Relaxed surfaces of SiCo5Pt6 (P-3m1)

Miller indices refer to the conventional cell with roughly a = 5.4 Å, c = 6.4 Å. A slab's termination, or an adsorbate's site, needn't be the most stable one. Unless it was free, the lattice is the bulk crystal's, which may come from another functional.

A (0001) slab (10 Co, 12 Pt and 2 Si atoms, net moment 21.9 μB), relaxed in RPBE with the first 12 atoms held:
24
Lattice="5.4465 0 0 -2.7233 4.7168 0 0 0 24.8802" pbc="T T F"
Pt 0 1.565 5.874
Pt -1.368 3.934 5.874
Pt 1.368 3.934 5.874
Co 2.723 1.572 6.003
Si 0 0 7.935
Co -1.333 2.375 7.941
Co 1.333 2.375 7.941
Co 0 4.684 7.941
Pt 1.364 0.788 9.998
Pt 4.082 0.788 9.998
Co 0 3.145 9.976
Pt 2.723 3.141 9.998
Pt 0 1.575 12.387
Co 2.723 1.572 12.376
Pt -1.359 3.929 12.387
Pt 1.359 3.929 12.387
Si 0 0 14.449
Co 2.723 0.044 14.435
Co 1.4 2.336 14.435
Co 4.047 2.336 14.435
Co 0 3.145 16.369
Pt 1.355 0.782 16.505
Pt 4.092 0.782 16.505
Pt 2.723 3.152 16.505

A (0001) slab with O added as an adsorbate (30 Co, 1 O, 36 Pt and 6 Si atoms, net moment 65.1 μB), relaxed in RPBE with the first 36 atoms held:
73
Lattice="0 9.4337 0 -8.1698 4.7168 0 0 0 24.8802" pbc="T T F"
Pt 0 1.565 5.874
Pt -6.815 3.934 5.874
Pt -4.078 3.934 5.874
Pt -1.368 3.934 5.874
Pt -2.723 6.282 5.874
Pt -6.802 8.651 5.874
Pt -4.091 8.651 5.874
Pt -1.355 8.651 5.874
Pt -5.447 10.999 5.874
Co -2.723 1.572 6.003
Co -5.447 6.289 6.003
Co 0 6.289 6.003
Si 0 0 7.935
Co -4.113 2.375 7.941
Co -1.333 2.375 7.941
Co -5.447 4.684 7.941
Si -2.723 4.717 7.935
Co 0 4.684 7.941
Co -6.836 7.092 7.941
Co -4.057 7.092 7.941
Co -1.39 7.092 7.941
Si -5.447 9.434 7.935
Co -2.723 9.401 7.941
Co -6.78 11.808 7.941
Pt -1.364 0.788 9.998
Co -5.447 3.145 9.976
Pt -2.723 3.141 9.998
Co 0 3.145 9.976
Pt -6.805 5.505 9.998
Pt -4.088 5.505 9.998
Pt -1.359 5.505 9.998
Pt -5.447 7.858 9.998
Co -2.723 7.861 9.976
Pt 0 7.858 9.998
Pt -6.811 10.221 9.998
Pt -4.082 10.221 9.998
Pt -4.143 3.889 12.293
Pt -6.873 8.618 12.293
Pt -1.417 8.615 12.323
Pt -0.025 1.548 12.427
Pt -1.413 3.907 12.435
Co -5.479 6.271 12.405
Pt -2.766 6.261 12.432
Co -0.043 6.269 12.379
Pt -4.131 8.624 12.432
Pt -5.493 10.973 12.435
Co -2.762 10.979 12.379
Pt -6.842 13.355 12.427
Co -1.456 2.268 14.442
Co -4.043 2.414 14.41
Co -5.313 4.696 14.437
Co -6.759 7.201 14.437
Co -8.101 9.442 14.41
Si -0.098 9.377 14.426
Co -6.934 11.756 14.442
Si -2.82 4.675 14.453
Co -4.178 7.022 14.48
Co -1.386 7.147 14.46
Si -5.531 9.371 14.453
Co -2.673 9.377 14.46
Co -0.034 3.112 16.347
Co -5.491 12.565 16.347
Pt -1.398 5.435 16.41
Pt -6.895 5.453 16.361
Pt -4.163 10.222 16.41
Pt -2.756 3.107 16.522
Pt -0.045 7.829 16.542
Co -2.713 7.867 16.521
Pt -6.856 10.21 16.522
Pt -1.412 10.197 16.542
Pt -4.138 5.416 16.618
Pt -5.548 7.859 16.618
O -3.917 7.172 17.786

A (0001) slab with O added as an adsorbate (30 Co, 1 O, 36 Pt and 6 Si atoms, net moment 64.9 μB), relaxed in RPBE with the first 36 atoms held:
73
Lattice="0 9.4337 0 -8.1698 4.7168 0 0 0 24.8802" pbc="T T F"
Pt 0 1.565 5.874
Pt -6.815 3.934 5.874
Pt -4.078 3.934 5.874
Pt -1.368 3.934 5.874
Pt -2.723 6.282 5.874
Pt -6.802 8.651 5.874
Pt -4.091 8.651 5.874
Pt -1.355 8.651 5.874
Pt -5.447 10.999 5.874
Co -2.723 1.572 6.003
Co -5.447 6.289 6.003
Co 0 6.289 6.003
Si 0 0 7.935
Co -4.113 2.375 7.941
Co -1.333 2.375 7.941
Co -5.447 4.684 7.941
Si -2.723 4.717 7.935
Co 0 4.684 7.941
Co -6.836 7.092 7.941
Co -4.057 7.092 7.941
Co -1.39 7.092 7.941
Si -5.447 9.434 7.935
Co -2.723 9.401 7.941
Co -6.78 11.808 7.941
Pt -1.364 0.788 9.998
Co -5.447 3.145 9.976
Pt -2.723 3.141 9.998
Co 0 3.145 9.976
Pt -6.805 5.505 9.998
Pt -4.088 5.505 9.998
Pt -1.359 5.505 9.998
Pt -5.447 7.858 9.998
Co -2.723 7.861 9.976
Pt 0 7.858 9.998
Pt -6.811 10.221 9.998
Pt -4.082 10.221 9.998
Pt -6.756 3.906 12.316
Pt -1.319 3.906 12.325
Pt -4.037 8.615 12.316
Co -2.686 1.557 12.393
Pt -4.054 3.916 12.379
Pt -8.148 6.27 12.432
Co -5.422 6.275 12.376
Pt -2.695 6.269 12.379
Pt -6.781 8.638 12.432
Co -8.138 10.981 12.393
Pt -1.317 8.621 12.454
Pt -5.401 10.981 12.454
Si -8.083 4.686 14.434
Co -5.465 4.724 14.418
Co -4.101 7.088 14.418
Si -5.377 9.373 14.434
Co -2.808 9.452 14.407
Co -6.866 11.856 14.407
Co -3.949 2.416 14.471
Co -1.393 2.457 14.465
Si -2.69 4.697 14.463
Co -0.101 4.695 14.465
Co -1.344 6.929 14.471
Co -6.744 7.038 14.457
Co -5.388 3.123 16.348
Co -2.675 7.822 16.348
Pt -1.317 10.143 16.399
Pt -6.719 10.22 16.399
Pt -6.77 5.471 16.513
Pt -4.043 5.479 16.466
Pt -5.4 7.844 16.513
Pt -4.042 10.189 16.502
Pt -8.122 12.556 16.502
Pt -2.714 3.095 16.641
Pt -1.314 5.519 16.641
Co -8.092 7.816 16.555
O -1.056 3.754 17.854

A (0001) slab (30 Co, 36 Pt and 6 Si atoms, net moment 64.8 μB), relaxed in RPBE with the first 36 atoms held:
72
Lattice="0 9.4337 0 -8.1698 4.7168 0 0 0 24.8802" pbc="T T F"
Pt 0 1.565 5.874
Pt -6.815 3.934 5.874
Pt -4.078 3.934 5.874
Pt -1.368 3.934 5.874
Pt -2.723 6.282 5.874
Pt -6.802 8.651 5.874
Pt -4.091 8.651 5.874
Pt -1.355 8.651 5.874
Pt -5.447 10.999 5.874
Co -2.723 1.572 6.003
Co -5.447 6.289 6.003
Co 0 6.289 6.003
Si 0 0 7.935
Co -4.113 2.375 7.941
Co -1.333 2.375 7.941
Co -5.447 4.684 7.941
Si -2.723 4.717 7.935
Co 0 4.684 7.941
Co -6.836 7.092 7.941
Co -4.057 7.092 7.941
Co -1.39 7.092 7.941
Si -5.447 9.434 7.935
Co -2.723 9.401 7.941
Co -6.78 11.808 7.941
Pt -1.364 0.788 9.998
Co -5.447 3.145 9.976
Pt -2.723 3.141 9.998
Co 0 3.145 9.976
Pt -6.805 5.505 9.998
Pt -4.088 5.505 9.998
Pt -1.359 5.505 9.998
Pt -5.447 7.858 9.998
Co -2.723 7.861 9.976
Pt 0 7.858 9.998
Pt -6.811 10.221 9.998
Pt -4.082 10.221 9.998
Pt -4.13 3.902 12.321
Pt -6.855 8.623 12.321
Pt -1.406 8.622 12.325
Pt -0.026 1.552 12.421
Pt -1.396 3.916 12.418
Co -5.475 6.273 12.384
Pt -2.753 6.268 12.419
Co -0.029 6.273 12.38
Pt -4.118 8.633 12.419
Pt -5.477 10.984 12.418
Co -2.752 10.989 12.38
Pt -6.839 13.352 12.421
Co -4.049 2.408 14.429
Co -5.37 4.724 14.43
Si -2.778 4.688 14.45
Co -6.764 7.139 14.43
Co -1.328 7.126 14.433
Co -8.109 9.44 14.429
Si -5.499 9.401 14.45
Co -2.662 9.437 14.433
Co -1.441 2.311 14.452
Co -4.161 7.031 14.46
Si -0.062 9.398 14.45
Co -6.889 11.747 14.452
Co -0.03 3.128 16.368
Pt -6.851 5.478 16.432
Pt -1.404 5.479 16.443
Co -2.749 7.846 16.378
Pt -4.127 10.195 16.443
Co -5.476 12.561 16.368
Pt -2.753 3.132 16.536
Pt -4.111 5.486 16.547
Pt -5.474 7.848 16.547
Pt -0.028 7.848 16.539
Pt -6.834 10.201 16.536
Pt -1.387 10.203 16.539
